Relaxed point defects in Be2BO3F (Pbca)

Each is one defect in a periodic cell, named by the atoms that it adds and removes. Nearby atoms may have rearranged, and its site needn't be the most stable one. Unless it was free, the lattice is the bulk crystal's, which may come from another functional.

One O vacancy (B16Be32F16O47), relaxed in r2SCAN:
111
Lattice="0 0 8.8584 9.4838 0 8.8584 0 12.3799 17.7169" pbc="T T T"
O 1.773 0.472 2.714
B 1.033 1.373 3.438
O 0.994 1.317 4.813
Be 2.234 0.808 5.722
Be 0.065 2.342 5.672
O 1.786 0.494 7.274
O 0.392 2.341 7.287
B 5.77 1.371 7.615
Be 0.056 3.825 7.848
B 1.092 1.413 8.056
O 6.531 0.461 8.305
O 5.075 2.342 8.289
O 0.368 3.83 9.431
Be 7.02 0.789 9.809
Be 4.783 2.367 9.875
Be 2.23 0.85 10.033
Be 0.118 2.33 9.983
B 1.051 4.808 10.11
F 3.277 2.013 10.156
O 5.061 3.853 10.505
O 5.773 1.354 10.671
O 0.998 4.865 11.477
O 0.351 2.338 11.601
B 5.797 1.394 12.044
Be 4.773 3.83 12.097
Be 0.042 3.814 12.264
Be 2.263 5.387 12.333
F 3.285 4.181 12.396
O 6.57 0.495 12.734
O 5.068 2.34 12.717
O 5.737 4.862 12.892
O 1.799 5.717 13.844
O 0.347 3.827 13.865
Be 7.01 0.804 14.262
F 8.051 1.996 14.26
Be 4.767 2.353 14.31
B 5.777 4.805 14.262
B 1.038 4.807 14.534
Be 2.484 6.995 14.545
F 3.278 1.999 14.618
F 1.458 8.195 14.607
O 5.069 3.842 14.933
O 6.549 5.706 14.952
O 5.73 1.317 15.104
O 0.995 4.874 15.903
O 2.947 6.664 16.059
F 8.041 4.176 16.426
Be 4.776 3.828 16.522
Be 7.009 5.376 16.468
B 3.709 7.572 16.748
F 3.289 4.186 16.819
Be 2.263 5.386 16.759
F 1.455 10.363 16.817
O 7.683 6.66 17.167
O 5.737 4.863 17.321
O 3.753 7.519 18.118
O 1.806 5.718 18.277
F 8.134 1.916 18.557
F 6.199 8.203 18.628
B 5.771 4.815 18.69
Be 7.224 6.995 18.682
Be 4.706 8.563 18.915
Be 2.489 6.997 18.975
F 1.461 8.195 19.038
O 6.542 5.715 19.382
O 8.495 7.504 19.537
O 3.745 11.076 20.334
O 2.95 6.662 20.489
O 4.405 8.544 20.504
F 8.032 4.172 20.84
Be 7.005 5.378 20.896
B 8.455 7.56 20.907
F 6.189 10.386 20.855
Be 4.697 10.031 21.132
B 3.71 7.573 21.178
F 1.457 10.375 21.236
Be 2.468 11.589 21.174
O 7.687 6.657 21.597
O 9.16 8.525 21.58
O 3.749 7.517 22.547
O 4.397 10.046 22.719
O 2.91 11.911 22.709
Be 7.224 6.99 23.111
F 6.195 8.193 23.053
Be 9.452 8.544 23.17
Be 4.705 8.559 23.344
B 3.689 11.009 23.392
O 9.155 10.03 23.794
O 8.492 7.508 23.966
O 3.737 11.066 24.762
O 4.405 8.541 24.933
B 8.453 7.561 25.335
F 6.188 10.368 25.264
Be 7.219 11.563 25.322
Be 9.45 10.011 25.383
Be 4.695 10.029 25.558
Be 2.468 11.577 25.623
O 9.161 8.522 26.009
O 8.482 11.04 26.18
O 4.4 10.052 27.149
O 2.92 11.916 27.131
B 8.442 10.982 27.549
Be 9.454 8.541 27.598
B 3.695 11.017 27.824
O 9.152 10.024 28.223
O 7.672 11.884 28.238
Be 9.451 10.012 29.811
Be 7.228 11.576 29.759
O 8.494 11.05 30.609
B 8.45 10.993 31.978
O 7.676 11.892 32.666
